Relaxed structures from a DFT study of S on Se's site in free-standing monolayer 1T-SnSe2

They can include metastable forms and reference structures, such as a clean host or a free molecule. Learned potentials proposed many of the starting structures, and made any amorphous part.

A slab (SSe71Sn36, charge -2), relaxed in r2SCAN+rVV10:
108
Lattice="22.8928 0 0 -11.4464 19.8258 0 0 0 19" pbc="T T F"
Se 1.929 1.099 7.888
Se 5.709 1.105 7.92
Se 9.56 1.108 7.945
Se 17.179 1.108 7.945
Se 20.952 1.1 7.901
Se -0.008 4.407 7.887
Se 3.814 4.377 7.902
Se 7.634 4.398 7.931
Se 19.07 4.377 7.928
Se -1.9 7.721 7.922
Se 1.887 7.721 7.908
Se 5.744 7.718 7.918
Se 9.525 7.718 7.937
Se 17.146 7.717 7.946
Se -3.823 11.012 7.945
Se -0.006 10.992 7.928
Se 3.815 11.014 7.93
Se 7.634 10.99 7.934
Se 11.449 11.01 7.948
Se -5.709 14.323 7.947
Se -1.931 14.328 7.944
Se 1.925 14.33 7.942
Se 5.704 14.329 7.943
Se 9.557 14.327 7.942
Se 13.335 14.323 7.943
Se -7.631 17.61 7.931
Se -3.815 17.594 7.942
Se 7.627 17.615 7.943
Se 11.444 17.592 7.923
Se 13.336 1.11 7.957
Se 11.449 4.377 7.95
Se 15.26 4.4 7.956
Se 13.374 7.716 7.951
Se 15.26 10.988 7.951
Se 0 17.62 7.954
Se 3.814 17.599 7.952
Sn -0.002 0.022 9.476
Sn -1.884 3.287 9.48
Sn 1.882 3.29 9.464
Sn 5.708 3.3 9.494
Sn 9.533 3.3 9.522
Sn 13.355 3.302 9.536
Sn 17.178 3.299 9.524
Sn 0 6.604 9.481
Sn 3.811 6.596 9.486
Sn 7.628 6.602 9.504
Sn 11.445 6.604 9.526
Sn 15.264 6.603 9.532
Sn 19.082 6.595 9.512
Sn -1.91 9.907 9.51
Sn 1.905 9.907 9.499
Sn 5.721 9.906 9.504
Sn 9.537 9.908 9.518
Sn 13.353 9.909 9.529
Sn 17.169 9.906 9.528
Sn -3.818 13.212 9.525
Sn -0.002 13.212 9.518
Sn 3.814 13.212 9.518
Sn 7.631 13.214 9.52
Sn 11.445 13.215 9.523
Sn 15.258 13.214 9.529
Sn -5.727 16.519 9.52
Sn -1.911 16.517 9.527
Sn 1.906 16.516 9.53
Sn 5.724 16.518 9.528
Sn 9.543 16.525 9.516
Sn 13.347 16.524 9.511
Sn -7.636 19.822 9.49
Sn -3.821 19.822 9.517
Sn -0.003 19.822 9.533
Sn 3.813 19.822 9.535
Sn 7.629 19.822 9.511
S 0.004 2.221 10.891
Se 3.78 2.201 11.058
Se 7.61 2.224 11.09
Se 11.44 2.2 11.108
Se 15.274 2.222 11.112
Se 19.114 2.2 11.082
Se -1.866 5.467 11.07
Se 1.873 5.466 11.055
Se 5.728 5.487 11.075
Se 9.508 5.492 11.098
Se 13.371 5.493 11.113
Se 17.161 5.489 11.104
Se -3.807 8.819 11.097
Se 0.002 8.797 11.074
Se 3.806 8.816 11.075
Se 7.621 8.803 11.085
Se 11.44 8.829 11.105
Se 15.262 8.807 11.107
Se -5.704 12.099 11.108
Se -1.926 12.094 11.098
Se 1.926 12.091 11.091
Se 5.701 12.093 11.094
Se 9.554 12.099 11.101
Se 13.331 12.103 11.108
Se -3.821 15.417 11.101
Se -0.003 15.435 11.105
Se 3.816 15.412 11.103
Se 7.638 15.445 11.102
Se 11.446 15.424 11.095
Se -7.641 15.451 11.1
Se -9.537 18.738 11.071
Se -5.755 18.716 11.09
Se -1.897 18.709 11.106
Se 1.887 18.707 11.113
Se 5.75 18.712 11.106
Se 9.539 18.737 11.08

A slab (SSe71Sn36, charge +2), relaxed in HSE06:
108
Lattice="22.9362 0 0 -11.4681 19.8634 0 0 0 19" pbc="T T F"
Se 1.404 1.635 7.653
Se 0.207 3.706 7.651
Se 20.807 0.973 7.838
Se 15.286 4.401 7.949
Se 19.146 4.4 7.873
Se 17.22 7.725 7.922
Se 15.298 11.036 7.943
Se 9.547 14.342 7.95
Se 13.392 14.355 7.924
Se 11.476 17.687 7.875
Se 13.335 1.09 8.02
Se 17.13 1.068 7.964
Se 11.446 4.401 8.021
Se 9.531 7.706 8.027
Se 13.37 7.715 7.955
Se -3.799 11.034 7.986
Se 7.627 11.017 8.022
Se 11.458 11.027 7.955
Se 5.704 14.308 8.021
Se -5.72 14.361 7.987
Se 3.794 17.636 8.031
Se 7.582 17.605 7.965
Se 9.509 1.104 8.083
Se 7.609 4.394 8.113
Se -1.797 7.701 8.062
Se 5.702 7.697 8.113
Se 0.025 11.006 8.102
Se 3.803 10.988 8.083
Se -1.899 14.349 8.052
Se 1.901 14.326 8.068
Se -3.832 17.686 8.103
Se -0.019 17.651 8.068
Se -7.605 17.761 8.064
Se 5.633 1.101 8.194
Se 3.797 4.396 8.216
Se 1.862 7.633 8.193
Sn 22.795 0.036 9.365
Sn 20.989 3.166 9.363
Sn 17.192 3.289 9.487
Sn 15.297 6.617 9.495
Sn 19.119 6.6 9.457
Sn 13.382 9.929 9.505
Sn 17.196 9.922 9.511
Sn 11.471 13.244 9.496
Sn 15.283 13.236 9.512
Sn 9.536 16.549 9.488
Sn 13.367 16.562 9.459
Sn 7.55 19.805 9.531
Sn 9.574 3.319 9.639
Sn 13.382 3.309 9.563
Sn 11.481 6.624 9.561
Sn 5.753 9.936 9.639
Sn 9.569 9.936 9.561
Sn -1.945 9.976 9.606
Sn -3.824 13.237 9.572
Sn 3.826 13.242 9.626
Sn 7.649 13.239 9.564
Sn 0 13.253 9.643
Sn -5.708 16.496 9.608
Sn -1.899 16.542 9.644
Sn 1.908 16.547 9.622
Sn 5.711 16.521 9.579
Sn 0.005 19.861 9.626
Sn 3.787 19.854 9.579
Sn 5.761 3.328 9.743
Sn 3.855 6.63 9.743
Sn 7.666 6.629 9.651
Sn 1.935 9.978 9.701
Sn -3.767 19.854 9.702
Sn 1.943 3.323 9.81
Sn 0.002 6.867 9.889
Sn -7.428 19.736 9.891
S -0.069 2.164 10.869
Se 19.148 2.209 11.037
Se -1.833 5.355 10.967
Se 17.249 5.498 11.037
Se 11.478 15.494 11.039
Se 9.578 18.782 11.038
Se -9.655 18.904 10.968
Se 15.315 2.217 11.11
Se 13.415 5.524 11.102
Se -3.819 8.776 11.088
Se 11.493 8.839 11.107
Se 15.305 8.816 11.067
Se -5.749 12.126 11.092
Se 9.583 12.16 11.103
Se 13.379 12.15 11.067
Se -7.686 15.473 11.09
Se 7.669 15.459 11.112
Se 5.722 18.749 11.141
Se 11.487 2.211 11.174
Se 9.587 5.526 11.183
Se 7.671 8.844 11.183
Se -1.939 12.147 11.179
Se 5.75 12.147 11.174
Se 1.92 12.17 11.229
Se -3.825 15.415 11.179
Se 0.003 15.447 11.207
Se 3.83 15.45 11.18
Se -1.876 18.746 11.23
Se 1.919 18.76 11.18
Se 3.782 2.162 11.299
Se 7.657 2.191 11.256
Se 1.855 5.498 11.297
Se 5.758 5.527 11.288
Se 3.817 8.84 11.255
Se -0.028 8.966 11.347
Se -5.624 18.66 11.349

A slab (SSe71Sn36, charge +1, net moment 1 μB), relaxed in HSE06:
108
Lattice="22.9362 0 0 -11.4681 19.8634 0 0 0 19" pbc="T T F"
Se 1.408 1.605 7.656
Se 0.236 3.692 7.671
Se 20.805 0.973 7.85
Se 19.13 4.408 7.888
Se 17.217 7.715 7.932
Se 15.284 11.041 7.947
Se 13.387 14.345 7.924
Se 11.454 17.694 7.873
Se 13.337 1.086 8.022
Se 17.128 1.073 7.974
Se 11.436 4.412 8.029
Se 15.29 4.407 7.961
Se 9.532 7.699 8.034
Se 13.368 7.716 7.967
Se -3.795 11.037 7.982
Se 7.618 11.024 8.021
Se 11.463 11.032 7.962
Se -1.901 14.34 8.037
Se 5.704 14.302 8.014
Se 9.543 14.342 7.951
Se -5.727 14.359 7.976
Se 3.786 17.646 8.027
Se 7.585 17.615 7.965
Se -7.602 17.772 8.046
Se 9.512 1.11 8.078
Se 7.618 4.405 8.112
Se -1.802 7.697 8.064
Se 5.703 7.699 8.108
Se 0.009 11.015 8.089
Se 3.812 10.997 8.071
Se 1.899 14.33 8.054
Se -3.845 17.696 8.085
Se -0.011 17.662 8.054
Se 5.645 1.091 8.179
Se 3.781 4.401 8.212
Se 1.86 7.616 8.184
Sn 22.799 0.038 9.371
Sn 20.982 3.166 9.385
Sn 17.187 3.291 9.502
Sn 15.294 6.619 9.508
Sn 19.115 6.602 9.469
Sn 13.379 9.932 9.516
Sn 17.193 9.926 9.517
Sn 11.468 13.247 9.5
Sn 15.28 13.239 9.511
Sn 9.535 16.551 9.487
Sn 13.364 16.568 9.456
Sn 7.548 19.806 9.54
Sn 11.467 -0.001 9.62
Sn 9.567 3.321 9.642
Sn 13.376 3.311 9.572
Sn 11.477 6.626 9.572
Sn 5.749 9.938 9.634
Sn 9.564 9.937 9.568
Sn -1.946 9.98 9.604
Sn -3.828 13.241 9.561
Sn 3.822 13.244 9.614
Sn 7.646 13.241 9.563
Sn -0.004 13.256 9.627
Sn -5.714 16.5 9.591
Sn -1.905 16.546 9.626
Sn 1.902 16.549 9.61
Sn 5.709 16.522 9.576
Sn 3.783 19.856 9.582
Sn 5.756 3.328 9.74
Sn 3.855 6.631 9.732
Sn 7.661 6.629 9.654
Sn 1.933 9.982 9.688
Sn -3.773 19.86 9.686
Sn 1.935 3.337 9.825
Sn -0.001 6.873 9.89
Sn -7.438 19.743 9.868
S -0.064 2.156 10.882
Se -1.838 5.373 10.98
Se 11.466 15.489 11.04
Se 9.575 18.783 11.041
Se -9.66 18.911 10.971
Se 15.316 2.211 11.121
Se 19.131 2.204 11.054
Se 13.411 5.535 11.115
Se 17.246 5.501 11.051
Se -3.811 8.774 11.094
Se 11.498 8.837 11.117
Se 15.295 8.815 11.078
Se -5.75 12.142 11.09
Se 9.578 12.172 11.107
Se 13.378 12.155 11.072
Se -7.673 15.466 11.084
Se 7.673 15.456 11.11
Se 5.714 18.756 11.145
Se 11.474 2.206 11.177
Se 9.583 5.528 11.189
Se 3.824 8.837 11.247
Se 7.657 8.841 11.186
Se -1.941 12.155 11.169
Se 1.914 12.185 11.216
Se 5.745 12.15 11.168
Se -3.84 15.415 11.166
Se 0.006 15.444 11.193
Se 3.816 15.446 11.171
Se -1.886 18.757 11.218
Se 1.911 18.759 11.175
Se 3.761 2.152 11.299
Se 7.668 2.181 11.254
Se 1.854 5.515 11.302
Se 5.751 5.545 11.288
Se -0.042 8.97 11.344
Se -5.635 18.666 11.328

A slab (SSe71Sn36), relaxed in HSE06:
108
Lattice="22.9362 0 0 -11.4681 19.8634 0 0 0 19" pbc="T T F"
Se 1.43 1.58 7.661
Se 0.27 3.676 7.671
Se 20.818 0.96 7.849
Se 15.298 4.412 7.949
Se 19.118 4.415 7.875
Se 17.22 7.706 7.922
Se 15.276 11.05 7.946
Se 13.39 14.337 7.932
Se 11.445 17.699 7.88
Se 13.339 1.074 8.011
Se 17.133 1.07 7.964
Se 11.425 4.417 8.02
Se 9.531 7.689 8.029
Se 13.368 7.718 7.961
Se -3.782 11.044 7.977
Se 7.611 11.029 8.018
Se 11.471 11.039 7.963
Se -1.898 14.329 8.035
Se 5.706 14.291 8.012
Se 9.545 14.341 7.954
Se -5.726 14.36 7.981
Se 3.78 17.648 8.02
Se 7.596 17.617 7.962
Se 0.001 17.666 8.048
Se 9.513 1.108 8.075
Se 7.628 4.41 8.111
Se -1.798 7.696 8.053
Se 5.705 7.699 8.103
Se -0.001 11.024 8.08
Se 3.824 11.005 8.063
Se 1.9 14.328 8.051
Se -3.854 17.701 8.087
Se -7.588 17.782 8.056
Se 5.651 1.074 8.186
Se 3.773 4.405 8.211
Se 1.866 7.595 8.173
Sn 22.807 0.038 9.382
Sn 20.983 3.165 9.378
Sn 17.19 3.291 9.488
Sn 15.297 6.619 9.498
Sn 19.118 6.601 9.458
Sn 13.381 9.932 9.515
Sn 17.196 9.925 9.513
Sn 11.47 13.248 9.506
Sn 15.281 13.24 9.518
Sn -9.569 16.571 9.472
Sn 9.539 16.551 9.491
Sn 7.552 19.806 9.534
Sn 11.468 -0.001 9.612
Sn 9.566 3.32 9.639
Sn 13.376 3.311 9.56
Sn 11.478 6.625 9.566
Sn 5.749 9.936 9.63
Sn 9.565 9.935 9.566
Sn -1.943 9.979 9.598
Sn -3.826 13.242 9.562
Sn 3.822 13.242 9.611
Sn 7.647 13.24 9.563
Sn -0.002 13.254 9.625
Sn -5.713 16.501 9.6
Sn -1.904 16.546 9.625
Sn 1.903 16.548 9.606
Sn 5.711 16.521 9.573
Sn 3.785 19.856 9.572
Sn 7.695 -0.001 9.689
Sn 5.756 3.325 9.749
Sn 3.857 6.629 9.728
Sn 7.661 6.626 9.651
Sn 1.934 9.98 9.68
Sn 1.939 3.337 9.834
Sn 0.001 6.871 9.879
Sn -7.438 19.743 9.882
S -0.058 2.15 10.885
Se 19.121 2.2 11.046
Se -1.84 5.386 10.973
Se 17.247 5.501 11.04
Se 9.571 18.782 11.042
Se -9.663 18.919 10.992
Se 15.327 2.207 11.109
Se 13.414 5.543 11.105
Se -3.799 8.763 11.088
Se 11.508 8.829 11.114
Se 15.288 8.805 11.074
Se -5.747 12.149 11.092
Se 9.578 12.179 11.109
Se 13.379 12.15 11.076
Se 7.68 15.449 11.111
Se -7.658 15.453 11.097
Se 11.455 15.478 11.05
Se 5.711 18.767 11.139
Se 11.472 2.202 11.17
Se 9.586 5.529 11.186
Se 3.838 8.829 11.243
Se 7.65 8.836 11.184
Se 5.744 12.149 11.166
Se -1.939 12.153 11.167
Se 1.913 12.194 11.213
Se -3.846 15.406 11.171
Se 0.019 15.436 11.191
Se 3.809 15.441 11.168
Se -1.882 18.768 11.217
Se 1.914 18.76 11.168
Se 3.745 2.144 11.316
Se 7.69 2.174 11.261
Se 1.854 5.522 11.301
Se 5.752 5.564 11.291
Se -0.054 8.96 11.339
Se -5.631 18.666 11.337

A slab (SSe71Sn36, charge +2), relaxed in rev-vdW-DF2:
108
Lattice="23.0873 0 0 -11.5437 19.9942 0 0 0 19" pbc="T T F"
Se 1.435 1.65 7.642
Se 0.218 3.755 7.642
Se 20.94 0.982 7.816
Se 19.269 4.426 7.835
Se 11.544 17.806 7.836
Se 17.24 1.072 7.933
Se 15.385 4.427 7.907
Se 13.452 7.765 7.91
Se 17.33 7.771 7.87
Se -3.825 11.101 7.92
Se 11.527 11.1 7.91
Se 15.392 11.108 7.885
Se 9.602 14.443 7.907
Se -5.766 14.464 7.921
Se 13.471 14.455 7.871
Se 7.625 17.727 7.933
Se 9.568 1.12 8.039
Se 13.421 1.098 7.982
Se 11.521 4.432 7.983
Se -1.802 7.73 8.007
Se 9.59 7.758 7.992
Se 0.028 11.082 8.04
Se 3.83 11.059 8.038
Se 7.675 11.094 7.984
Se -1.91 14.449 7.989
Se 1.915 14.425 8.018
Se 5.737 14.406 7.982
Se -3.857 17.81 8.043
Se -0.018 17.773 8.018
Se 3.819 17.756 7.994
Se -7.673 17.9 8.009
Se 7.659 4.43 8.081
Se 5.742 7.751 8.08
Se 5.665 1.124 8.152
Se 3.826 4.432 8.197
Se 1.885 7.678 8.15
Sn 22.95 0.037 9.378
Sn 21.127 3.197 9.379
Sn 17.304 3.311 9.489
Sn 19.241 6.64 9.451
Sn 15.396 6.662 9.485
Sn 13.468 9.997 9.495
Sn 17.307 9.988 9.488
Sn -3.852 13.327 9.539
Sn 11.543 13.334 9.486
Sn 15.38 13.326 9.489
Sn 9.595 16.662 9.489
Sn 13.448 16.675 9.452
Sn 7.597 19.937 9.544
Sn 11.543 0 9.62
Sn 9.637 3.344 9.641
Sn 13.47 3.333 9.562
Sn 11.556 6.67 9.561
Sn -1.954 10.037 9.58
Sn 5.791 10.007 9.641
Sn 9.63 10.005 9.561
Sn -0.003 13.34 9.623
Sn 3.847 13.329 9.62
Sn 7.697 13.331 9.563
Sn -5.752 16.615 9.583
Sn 5.744 16.631 9.585
Sn -1.917 16.654 9.624
Sn 1.915 16.657 9.615
Sn 3.807 19.986 9.584
Sn 7.717 6.677 9.659
Sn 1.943 10.04 9.686
Sn -3.8 19.99 9.688
Sn 1.964 3.354 9.84
Sn 5.804 3.354 9.754
Sn 3.885 6.682 9.755
Sn 0.002 6.891 9.875
Sn -7.5 19.881 9.877
S -0.074 2.178 10.918
Se -1.863 5.394 11.019
Se -9.729 19.017 11.02
Se 19.272 2.231 11.084
Se 17.354 5.539 11.072
Se 13.505 5.564 11.138
Se -3.848 8.836 11.104
Se 11.572 8.903 11.143
Se 15.406 8.88 11.092
Se -5.787 12.209 11.102
Se 9.647 12.245 11.138
Se 13.469 12.234 11.092
Se -7.739 15.576 11.106
Se 11.55 15.592 11.072
Se 9.644 18.907 11.084
Se 11.565 2.226 11.211
Se 15.415 2.234 11.151
Se 9.654 5.566 11.226
Se 7.724 8.91 11.226
Se -1.96 12.225 11.188
Se 5.787 12.235 11.211
Se -3.859 15.515 11.189
Se -0.007 15.547 11.228
Se 3.845 15.551 11.216
Se 7.718 15.565 11.152
Se 1.923 18.881 11.216
Se 5.754 18.874 11.188
Se 7.714 2.204 11.295
Se 5.802 5.571 11.339
Se 3.841 8.912 11.294
Se 1.925 12.25 11.252
Se -1.896 18.869 11.253
Se 3.817 2.175 11.355
Se 1.867 5.55 11.353
Se -0.038 9.02 11.356
Se -5.674 18.784 11.358

A slab (SSe71Sn36, charge +1, net moment 1 μB), relaxed in r2SCAN+rVV10:
108
Lattice="22.8928 0 0 -11.4464 19.8258 0 0 0 19" pbc="T T F"
Se 1.437 1.595 7.668
Se 0.244 3.698 7.67
Se 20.777 0.971 7.852
Se 15.265 4.394 7.936
Se 19.098 4.396 7.873
Se 13.345 7.7 7.939
Se 17.189 7.697 7.906
Se 11.441 11.012 7.936
Se 15.258 11.02 7.918
Se -5.717 14.336 7.95
Se 9.525 14.319 7.932
Se 13.362 14.325 7.903
Se 11.434 17.664 7.868
Se 13.315 1.082 7.996
Se 17.101 1.067 7.957
Se 11.419 4.401 8.001
Se -1.794 7.664 8.034
Se 9.516 7.685 8.008
Se -3.785 11.01 7.952
Se 3.805 10.972 8.045
Se 7.607 11.004 7.996
Se -1.895 14.313 8.008
Se 1.895 14.301 8.028
Se 5.693 14.276 7.992
Se -0.011 17.626 8.027
Se 3.781 17.61 8.004
Se 7.572 17.582 7.952
Se -7.6 17.745 8.02
Se 9.495 1.108 8.051
Se 7.606 4.396 8.09
Se 5.696 7.684 8.086
Se 0.013 10.992 8.058
Se -3.835 17.662 8.055
Se 5.641 1.1 8.152
Se 3.788 4.396 8.198
Se 1.87 7.599 8.156
Sn 22.763 0.035 9.395
Sn 20.948 3.166 9.396
Sn 17.158 3.282 9.497
Sn 15.267 6.605 9.496
Sn 19.08 6.585 9.465
Sn 13.356 9.913 9.502
Sn 17.162 9.905 9.501
Sn -3.819 13.215 9.546
Sn 11.447 13.223 9.493
Sn 15.251 13.215 9.498
Sn 9.517 16.52 9.492
Sn 13.337 16.537 9.46
Sn 7.536 19.767 9.543
Sn 9.554 3.314 9.631
Sn 13.354 3.303 9.559
Sn 7.651 6.616 9.646
Sn 11.458 6.612 9.558
Sn 5.74 9.919 9.624
Sn 9.548 9.918 9.556
Sn -1.936 9.953 9.587
Sn -0.004 13.226 9.614
Sn 3.814 13.215 9.604
Sn 7.632 13.216 9.554
Sn -5.704 16.476 9.579
Sn -1.902 16.514 9.613
Sn 1.898 16.515 9.6
Sn 5.696 16.49 9.571
Sn -0.001 19.823 9.607
Sn 3.776 19.815 9.574
Sn 5.753 3.322 9.738
Sn 3.853 6.62 9.729
Sn 1.928 9.955 9.673
Sn -3.769 19.823 9.672
Sn 1.945 3.327 9.828
Sn -7.438 19.717 9.848
Sn 0.003 6.838 9.867
S -0.059 2.154 10.91
Se -1.844 5.366 11.003
Se -9.641 18.862 11.003
Se 15.286 2.204 11.125
Se 19.095 2.2 11.07
Se 13.386 5.522 11.115
Se 17.209 5.49 11.059
Se -3.804 8.757 11.094
Se 11.477 8.82 11.118
Se 15.268 8.799 11.078
Se -5.739 12.117 11.089
Se 9.56 12.146 11.111
Se 13.356 12.13 11.074
Se -7.658 15.435 11.089
Se 7.654 15.424 11.121
Se 11.444 15.455 11.056
Se 9.553 18.744 11.065
Se 11.458 2.201 11.178
Se 9.571 5.517 11.193
Se 7.648 8.828 11.19
Se -1.938 12.127 11.166
Se 5.735 12.128 11.172
Se 1.908 12.154 11.216
Se -3.832 15.386 11.165
Se 0.003 15.411 11.194
Se 3.806 15.413 11.177
Se -1.884 18.718 11.217
Se 1.905 18.72 11.178
Se 5.697 18.716 11.156
Se 3.769 2.149 11.317
Se 7.661 2.177 11.26
Se 1.857 5.508 11.312
Se 5.747 5.534 11.3
Se 3.82 8.824 11.253
Se -0.041 8.94 11.332
Se -5.63 18.635 11.318

A slab (SSe71Sn36, charge +1, net moment 1 μB), relaxed in rev-vdW-DF2:
108
Lattice="23.0873 0 0 -11.5437 19.9942 0 0 0 19" pbc="T T F"
Se 1.451 1.612 7.639
Se 0.257 3.733 7.646
Se 20.948 0.974 7.813
Se 19.258 4.436 7.836
Se 11.533 17.81 7.83
Se 17.245 1.073 7.93
Se 15.395 4.432 7.909
Se 13.456 7.764 7.916
Se 17.335 7.761 7.875
Se -3.815 11.103 7.92
Se 11.537 11.104 7.914
Se 15.385 11.114 7.889
Se 9.605 14.439 7.906
Se 13.475 14.444 7.872
Se -5.766 14.46 7.918
Se 7.635 17.731 7.926
Se 9.571 1.119 8.034
Se 13.427 1.09 7.976
Se 11.515 4.44 7.983
Se -1.8 7.725 8.01
Se 9.596 7.748 7.993
Se 0.017 11.086 8.035
Se 3.838 11.062 8.028
Se 7.671 11.097 7.979
Se -1.908 14.436 7.98
Se 1.914 14.422 8.007
Se 5.742 14.395 7.972
Se -3.866 17.817 8.032
Se -0.009 17.778 8.005
Se 3.814 17.762 7.984
Se -7.665 17.909 7.999
Se 5.681 1.113 8.144
Se 7.669 4.433 8.08
Se 1.889 7.656 8.145
Se 5.743 7.747 8.076
Se 3.82 4.434 8.195
Sn 22.958 0.036 9.374
Sn 21.129 3.193 9.376
Sn 17.307 3.31 9.489
Sn 19.244 6.64 9.455
Sn 15.399 6.661 9.491
Sn 13.47 9.997 9.501
Sn 17.309 9.989 9.493
Sn -3.851 13.328 9.537
Sn 11.546 13.335 9.489
Sn 15.381 13.328 9.49
Sn 9.6 16.662 9.484
Sn 13.451 16.679 9.451
Sn 7.6 19.936 9.54
Sn 9.637 3.342 9.64
Sn 13.47 3.332 9.561
Sn 11.557 6.669 9.564
Sn -1.952 10.037 9.582
Sn 5.791 10.005 9.633
Sn 9.63 10.003 9.562
Sn -0.003 13.339 9.613
Sn 3.847 13.327 9.608
Sn 7.699 13.33 9.557
Sn -5.753 16.617 9.575
Sn 5.746 16.629 9.574
Sn -1.918 16.654 9.612
Sn 1.914 16.655 9.602
Sn -0.001 19.992 9.61
Sn 3.809 19.984 9.577
Sn 3.887 6.679 9.749
Sn 7.717 6.673 9.657
Sn 1.944 10.039 9.681
Sn -3.801 19.991 9.68
Sn 1.965 3.361 9.848
Sn 5.804 3.35 9.758
Sn 0.003 6.892 9.877
Sn -7.503 19.887 9.864
S -0.065 2.168 10.919
Se -1.864 5.402 11.021
Se -9.732 19.025 11.022
Se 15.423 2.224 11.148
Se 19.266 2.223 11.083
Se 17.358 5.537 11.075
Se 13.506 5.57 11.14
Se -3.836 8.828 11.109
Se 11.58 8.896 11.146
Se 15.4 8.873 11.098
Se -5.786 12.222 11.103
Se 13.472 12.235 11.095
Se 9.644 12.254 11.137
Se -7.724 15.566 11.105
Se 7.726 15.559 11.144
Se 11.542 15.587 11.073
Se 9.644 18.908 11.077
Se 11.559 2.218 11.207
Se 9.656 5.566 11.225
Se 7.715 8.904 11.223
Se -1.957 12.23 11.184
Se 5.786 12.235 11.201
Se 1.923 12.26 11.243
Se -3.867 15.513 11.182
Se 0.003 15.54 11.217
Se 3.839 15.545 11.204
Se -1.899 18.876 11.244
Se 1.923 18.879 11.205
Se 5.75 18.879 11.18
Se 7.732 2.192 11.295
Se 5.801 5.584 11.34
Se 3.853 8.904 11.289
Se -5.678 18.787 11.347
Se 3.804 2.165 11.361
Se 1.873 5.559 11.356
Se -0.046 9.016 11.358

A slab (SSe71Sn36), relaxed in rev-vdW-DF2:
108
Lattice="23.0873 0 0 -11.5437 19.9942 0 0 0 19" pbc="T T F"
Se 1.936 1.105 7.868
Se 5.78 1.11 7.913
Se 9.621 1.11 7.932
Se 13.464 1.111 7.928
Se 17.308 1.112 7.906
Se 21.154 1.106 7.864
Se 3.853 4.445 7.898
Se 7.697 4.442 7.923
Se 11.543 4.442 7.929
Se 15.39 4.443 7.92
Se 19.235 4.447 7.896
Se 0 4.456 7.868
Se -1.927 7.782 7.911
Se 1.927 7.781 7.91
Se 5.772 7.776 7.92
Se 9.62 7.774 7.925
Se 13.468 7.775 7.926
Se 17.315 7.778 7.922
Se -3.848 11.111 7.932
Se -0.001 11.112 7.928
Se 3.848 11.109 7.925
Se 7.695 11.107 7.922
Se 11.545 11.106 7.922
Se 15.394 11.109 7.929
Se -5.769 14.439 7.932
Se -1.924 14.441 7.938
Se 1.921 14.44 7.932
Se 5.769 14.438 7.921
Se 9.62 14.439 7.912
Se 13.471 14.439 7.919
Se -7.69 17.767 7.912
Se -3.845 17.771 7.933
Se -0.002 17.772 7.936
Se 3.843 17.772 7.922
Se 7.692 17.767 7.901
Se 11.546 17.769 7.893
Sn 0 0.027 9.466
Sn 3.847 0.001 9.497
Sn 7.694 0.001 9.529
Sn 11.544 0.001 9.534
Sn 15.393 0.001 9.52
Sn 19.241 0.001 9.488
Sn -1.9 3.319 9.467
Sn 1.9 3.319 9.469
Sn 5.761 3.333 9.512
Sn 9.617 3.333 9.529
Sn 13.471 3.333 9.526
Sn 17.327 3.333 9.507
Sn -3.842 6.655 9.51
Sn 0 6.664 9.495
Sn 3.843 6.655 9.509
Sn 7.693 6.663 9.521
Sn 11.544 6.664 9.526
Sn 15.394 6.663 9.522
Sn -5.771 9.994 9.528
Sn -1.924 9.996 9.526
Sn 1.924 9.995 9.522
Sn 5.771 9.994 9.523
Sn 9.62 9.997 9.522
Sn 13.468 9.997 9.525
Sn -7.698 13.332 9.527
Sn -3.848 13.329 9.537
Sn 0 13.329 9.535
Sn 3.848 13.329 9.527
Sn 7.698 13.332 9.517
Sn 11.544 13.332 9.516
Sn -9.625 16.671 9.508
Sn -5.773 16.663 9.528
Sn -1.924 16.662 9.539
Sn 1.925 16.662 9.531
Sn 5.773 16.663 9.515
Sn 9.626 16.671 9.5
S -0.001 2.221 10.9
Se 3.811 2.22 11.091
Se 7.681 2.224 11.123
Se 11.545 2.224 11.13
Se 15.407 2.222 11.117
Se 19.275 2.219 11.086
Se -1.905 5.523 11.09
Se 1.905 5.524 11.09
Se 5.763 5.55 11.115
Se 17.324 5.548 11.114
Se 9.617 5.555 11.126
Se 13.471 5.554 11.125
Se -3.842 8.872 11.121
Se 0.001 8.874 11.115
Se 3.843 8.873 11.118
Se 7.695 8.885 11.122
Se 11.543 8.887 11.124
Se 15.392 8.883 11.125
Se -5.775 12.217 11.131
Se -1.923 12.214 11.133
Se 1.927 12.214 11.128
Se 5.775 12.219 11.122
Se 9.621 12.223 11.118
Se 13.464 12.222 11.123
Se -7.707 15.563 11.121
Se -3.852 15.553 11.135
Se 0.003 15.551 11.136
Se 3.854 15.553 11.124
Se 7.705 15.563 11.11
Se 11.541 15.561 11.109
Se -9.638 18.915 11.089
Se -5.783 18.89 11.118
Se -1.926 18.887 11.135
Se 1.929 18.886 11.128
Se 5.783 18.888 11.108
Se 9.636 18.914 11.083
